Relaxed structures: P63/mmc MoSe2(0001) on Pa-3 PtAs2(110)

11 cells of MoSe2(0001) on 2 of PtAs2(110), with [5-4-10] along [1-10]; the film is strained by +1.9% and −4.4% in the plane and +1.0% along its normal. The learned potential PET-MAD placed the film on the substrate, for up to three pairs of terminations. DFT then relaxed up to 6 Å on each side of the interface, with the rest of the substrate held and the rest of the film rigid, and the same atoms of each slab alone.

The interface (88 As, 44 Mo, 44 Pt and 88 Se atoms), relaxed in r2SCAN+rVV10:
264
Lattice="0 8.4793 0 -11.9915 0 0 0 0 64" pbc="T T F"
As -8.218 0.871 7.701
As -2.222 0.871 7.701
As -9.724 5.168 8.515
As -3.728 5.168 8.515
As -8.205 3.196 8.745
As -2.21 3.196 8.745
Pt -6.136 0.208 8.797
Pt -0.14 0.208 8.797
Pt -11.934 4.231 8.829
Pt -5.939 4.231 8.829
As -9.73 0.057 9.507
As -3.734 0.057 9.507
As -6.717 6.431 9.617
As -0.721 6.431 9.617
Pt -8.994 6.35 10.665
Pt -2.998 6.35 10.665
As -11.252 3.08 10.797
As -5.256 3.08 10.797
As -6.723 1.182 10.893
As -0.727 1.182 10.893
Pt -9.004 2.118 10.877
Pt -3.008 2.118 10.877
As -11.316 6.37 11.658
As -5.321 6.37 11.658
As -8.309 4.28 11.909
As -2.314 4.28 11.909
As -9.693 0.934 12.925
As -3.698 0.934 12.925
Pt -5.999 4.26 12.877
Pt -0.003 4.26 12.877
As -8.305 7.456 12.86
As -2.309 7.456 12.86
Pt -5.996 8.452 12.909
Pt -0.001 8.452 12.909
As -9.691 4.24 13.878
As -3.695 4.24 13.878
As -6.693 2.12 14.026
As -0.697 2.12 14.026
Pt -8.994 2.12 15.012
Pt -2.998 2.12 15.012
As -6.693 5.373 15.012
As -0.697 5.373 15.012
Pt -8.994 6.359 15.012
Pt -2.998 6.359 15.012
As -11.294 7.346 15.012
As -5.299 7.346 15.012
As -11.294 2.12 15.998
As -5.299 2.12 15.998
As -8.296 0 16.145
As -2.301 0 16.145
Pt -5.996 0 17.131
Pt 0 0 17.131
As -8.296 3.254 17.131
As -2.301 3.254 17.131
Pt -5.996 4.24 17.131
Pt 0 4.24 17.131
As -9.691 5.226 17.131
As -3.695 5.226 17.131
As -9.691 0 18.117
As -3.695 0 18.117
As -6.693 6.359 18.265
As -0.697 6.359 18.265
As -6.693 1.134 19.251
As -0.697 1.134 19.251
Pt -8.994 2.12 19.251
Pt -2.998 2.12 19.251
As -11.294 3.106 19.251
As -5.299 3.106 19.251
Pt -8.994 6.359 19.251
Pt -2.998 6.359 19.251
As -11.294 6.359 20.237
As -5.299 6.359 20.237
As -8.296 4.24 20.385
As -2.301 4.24 20.385
Pt -5.996 0 21.371
Pt 0 0 21.371
As -9.691 0.986 21.371
As -3.695 0.986 21.371
Pt -5.996 4.24 21.371
Pt 0 4.24 21.371
As -8.296 7.493 21.371
As -2.301 7.493 21.371
As -9.691 4.24 22.357
As -3.695 4.24 22.357
As -6.693 2.12 22.505
As -0.697 2.12 22.505
Pt -8.994 2.12 23.491
Pt -2.998 2.12 23.491
As -6.693 5.373 23.491
As -0.697 5.373 23.491
Pt -8.994 6.359 23.491
Pt -2.998 6.359 23.491
As -11.294 7.346 23.491
As -5.299 7.346 23.491
As -11.294 2.12 24.477
As -5.299 2.12 24.477
As -8.296 0 24.625
As -2.301 0 24.625
As -8.299 3.292 25.575
As -2.3 3.284 25.577
Pt -5.997 4.262 25.6
Pt 0 4.264 25.606
As -9.682 5.265 25.645
As -3.685 5.255 25.64
Pt -11.983 8.46 25.626
Pt -5.988 8.456 25.622
As -3.686 8.44 26.593
As -9.683 8.465 26.601
As -6.656 6.36 26.852
As -0.656 6.359 26.857
Pt -9.002 2.138 27.646
Pt -3.002 2.106 27.641
As -5.282 3.033 27.607
As -11.286 3.054 27.627
As -6.751 1.143 27.714
As -0.742 1.141 27.723
Pt -8.986 6.405 27.818
Pt -2.984 6.372 27.812
As -8.235 4.23 28.902
As -2.249 4.195 28.928
As -11.231 6.344 28.903
As -5.236 6.301 28.892
Pt -6.014 0.01 29.668
Pt -0.009 0.069 29.712
As -3.76 0.976 29.745
Pt -5.893 4.03 29.674
Pt -11.883 4.073 29.691
As -9.756 1.106 29.794
As -2.203 7.529 29.963
As -8.242 7.579 29.991
As -3.757 3.324 30.704
As -9.719 3.499 30.729
Se -8.694 0.581 33.246
Se -7.584 3.659 33.245
Se -1.079 5.186 33.223
Se -9.793 5.965 33.226
Se -11.983 8.292 33.231
Se -5.428 1.36 33.26
Se -2.157 2.114 33.274
Se -10.913 2.853 33.297
Se -4.352 4.473 33.328
Se -6.502 6.753 33.257
Se -3.276 7.524 33.274
Mo -6.883 0.088 34.924
Mo -3.607 0.865 34.941
Mo -9.055 2.4 34.919
Mo -5.786 3.177 34.95
Mo -2.515 3.941 34.938
Mo -11.243 4.709 34.908
Mo -7.967 5.483 34.905
Mo -1.429 7.017 34.903
Mo -10.152 7.792 34.901
Mo -0.355 1.606 34.955
Mo -4.705 6.282 34.979
Se -8.713 0.575 36.583
Se -5.439 1.346 36.606
Se -2.165 2.123 36.62
Se -10.882 2.891 36.593
Se -7.62 3.669 36.594
Se -4.336 4.439 36.625
Se -1.062 5.207 36.586
Se -9.793 5.971 36.571
Se -6.549 6.752 36.609
Se -3.227 7.527 36.611
Se -11.969 8.258 36.592
Se -6.821 0.111 39.844
Se -3.55 0.882 39.844
Se -0.28 1.653 39.844
Se -9.001 2.424 39.844
Se -5.73 3.195 39.844
Se -2.46 3.966 39.844
Se -11.181 4.736 39.844
Se -7.911 5.507 39.844
Se -4.64 6.278 39.844
Se -1.37 7.049 39.844
Se -10.091 7.82 39.844
Mo -8.644 0.603 41.517
Mo -5.374 1.373 41.517
Mo -2.103 2.144 41.517
Mo -10.824 2.915 41.517
Mo -7.554 3.686 41.517
Mo -4.283 4.457 41.517
Mo -1.013 5.228 41.517
Mo -9.734 5.998 41.517
Mo -6.464 6.769 41.517
Mo -3.193 7.54 41.517
Mo -11.914 8.311 41.517
Se -6.82 0.112 43.19
Se -3.55 0.882 43.19
Se -0.279 1.653 43.19
Se -9.001 2.424 43.19
Se -5.73 3.195 43.19
Se -2.46 3.966 43.19
Se -11.181 4.737 43.19
Se -7.91 5.508 43.19
Se -4.64 6.278 43.19
Se -1.37 7.049 43.19
Se -10.091 7.82 43.19
Se -8.651 0.62 46.468
Se -5.381 1.391 46.468
Se -2.11 2.162 46.468
Se -10.831 2.933 46.468
Se -7.561 3.703 46.468
Se -4.29 4.474 46.468
Se -1.02 5.245 46.468
Se -9.741 6.016 46.468
Se -6.471 6.787 46.468
Se -3.2 7.558 46.468
Se -11.921 8.328 46.468
Mo -6.828 0.129 48.14
Mo -3.557 0.9 48.14
Mo -0.287 1.671 48.14
Mo -9.008 2.442 48.14
Mo -5.737 3.213 48.14
Mo -2.467 3.983 48.14
Mo -11.188 4.754 48.14
Mo -7.918 5.525 48.14
Mo -4.647 6.296 48.14
Mo -1.377 7.067 48.14
Mo -10.098 7.838 48.14
Se -8.65 0.619 49.813
Se -5.38 1.39 49.813
Se -2.109 2.161 49.813
Se -10.83 2.932 49.813
Se -7.56 3.703 49.813
Se -4.29 4.474 49.813
Se -1.019 5.245 49.813
Se -9.74 6.015 49.813
Se -6.47 6.786 49.813
Se -3.199 7.557 49.813
Se -11.921 8.328 49.813
Se -6.785 0.103 53.127
Se -3.515 0.874 53.127
Se -0.245 1.645 53.127
Se -8.966 2.416 53.127
Se -5.695 3.187 53.127
Se -2.425 3.957 53.127
Se -11.146 4.728 53.127
Se -7.876 5.499 53.127
Se -4.605 6.27 53.127
Se -1.335 7.041 53.127
Se -10.056 7.811 53.127
Mo -8.61 0.594 54.79
Mo -5.339 1.365 54.79
Mo -2.069 2.135 54.79
Mo -10.79 2.906 54.79
Mo -7.519 3.677 54.79
Mo -4.249 4.448 54.79
Mo -0.979 5.219 54.79
Mo -9.7 5.99 54.79
Mo -6.429 6.76 54.79
Mo -3.159 7.531 54.79
Mo -11.88 8.302 54.79
Se -6.784 0.103 56.458
Se -3.514 0.874 56.458
Se -0.243 1.645 56.458
Se -8.964 2.416 56.458
Se -5.694 3.187 56.458
Se -2.423 3.957 56.458
Se -11.145 4.728 56.458
Se -7.874 5.499 56.458
Se -4.604 6.27 56.458
Se -1.333 7.041 56.458
Se -10.054 7.812 56.458

The strained slab of P63/mmc MoSe2(0001) alone (44 Mo and 88 Se atoms), relaxed in r2SCAN+rVV10:
132
Lattice="0 8.4793 0 -11.9915 0 0 0 0 38.4" pbc="T T F"
Se -8.594 0.503 7.585
Se -5.323 1.274 7.585
Se -2.053 2.045 7.585
Se -10.774 2.816 7.585
Se -7.504 3.587 7.585
Se -4.233 4.358 7.585
Se -0.963 5.128 7.585
Se -9.684 5.899 7.585
Se -6.413 6.67 7.585
Se -3.143 7.441 7.585
Se -11.864 8.212 7.585
Mo -6.771 0.011 9.253
Mo -3.5 0.782 9.253
Mo -0.23 1.553 9.253
Mo -8.951 2.324 9.253
Mo -5.681 3.095 9.253
Mo -2.41 3.866 9.253
Mo -11.131 4.636 9.253
Mo -7.861 5.407 9.253
Mo -4.59 6.178 9.253
Mo -1.32 6.949 9.253
Mo -10.041 7.72 9.253
Se -8.593 0.503 10.923
Se -5.323 1.274 10.923
Se -2.053 2.045 10.923
Se -10.774 2.815 10.923
Se -7.503 3.586 10.923
Se -4.233 4.357 10.923
Se -0.962 5.128 10.923
Se -9.684 5.899 10.923
Se -6.413 6.67 10.923
Se -3.143 7.44 10.923
Se -11.864 8.211 10.923
Se -3.469 0.761 14.216
Se -0.199 1.532 14.216
Se -8.92 2.303 14.216
Se -5.649 3.074 14.216
Se -2.379 3.845 14.216
Se -11.1 4.616 14.216
Se -7.83 5.387 14.216
Se -4.559 6.157 14.216
Se -1.289 6.928 14.216
Se -10.01 7.699 14.216
Se -6.739 8.47 14.216
Mo -8.563 0.482 15.889
Mo -5.293 1.252 15.889
Mo -2.022 2.023 15.889
Mo -10.743 2.794 15.889
Mo -7.473 3.565 15.889
Mo -4.202 4.336 15.889
Mo -0.932 5.107 15.889
Mo -9.653 5.878 15.889
Mo -6.383 6.648 15.889
Mo -3.112 7.419 15.889
Mo -11.833 8.19 15.889
Se -3.469 0.762 17.562
Se -0.198 1.532 17.562
Se -8.919 2.303 17.562
Se -5.649 3.074 17.562
Se -2.379 3.845 17.562
Se -11.1 4.616 17.562
Se -7.829 5.387 17.562
Se -4.559 6.157 17.562
Se -1.288 6.928 17.562
Se -10.01 7.699 17.562
Se -6.739 8.47 17.562
Se -8.57 0.499 20.84
Se -5.3 1.27 20.84
Se -2.029 2.041 20.84
Se -10.75 2.812 20.84
Se -7.48 3.583 20.84
Se -4.209 4.353 20.84
Se -0.939 5.124 20.84
Se -9.66 5.895 20.84
Se -6.39 6.666 20.84
Se -3.119 7.437 20.84
Se -11.84 8.208 20.84
Mo -6.747 0.009 22.512
Mo -3.476 0.779 22.512
Mo -0.206 1.55 22.512
Mo -8.927 2.321 22.512
Mo -5.656 3.092 22.512
Mo -2.386 3.863 22.512
Mo -11.107 4.634 22.512
Mo -7.837 5.404 22.512
Mo -4.566 6.175 22.512
Mo -1.296 6.946 22.512
Mo -10.017 7.717 22.512
Se -8.569 0.499 24.185
Se -5.299 1.269 24.185
Se -2.028 2.04 24.185
Se -10.749 2.811 24.185
Se -7.479 3.582 24.185
Se -4.208 4.353 24.185
Se -0.938 5.124 24.185
Se -9.659 5.894 24.185
Se -6.389 6.665 24.185
Se -3.118 7.436 24.185
Se -11.839 8.207 24.185
Se -3.434 0.753 27.499
Se -0.164 1.524 27.499
Se -8.885 2.295 27.499
Se -5.614 3.066 27.499
Se -2.344 3.837 27.499
Se -11.065 4.607 27.499
Se -7.795 5.378 27.499
Se -4.524 6.149 27.499
Se -1.254 6.92 27.499
Se -9.975 7.691 27.499
Se -6.704 8.462 27.499
Mo -8.528 0.473 29.162
Mo -5.258 1.244 29.162
Mo -1.988 2.014 29.162
Mo -10.709 2.785 29.162
Mo -7.438 3.556 29.162
Mo -4.168 4.327 29.162
Mo -0.897 5.098 29.162
Mo -9.618 5.869 29.162
Mo -6.348 6.64 29.162
Mo -3.078 7.41 29.162
Mo -11.799 8.181 29.162
Se -3.432 0.753 30.83
Se -0.162 1.524 30.83
Se -8.883 2.295 30.83
Se -5.613 3.066 30.83
Se -2.342 3.837 30.83
Se -11.063 4.607 30.83
Se -7.793 5.378 30.83
Se -4.522 6.149 30.83
Se -1.252 6.92 30.83
Se -9.973 7.691 30.83
Se -6.703 8.462 30.83
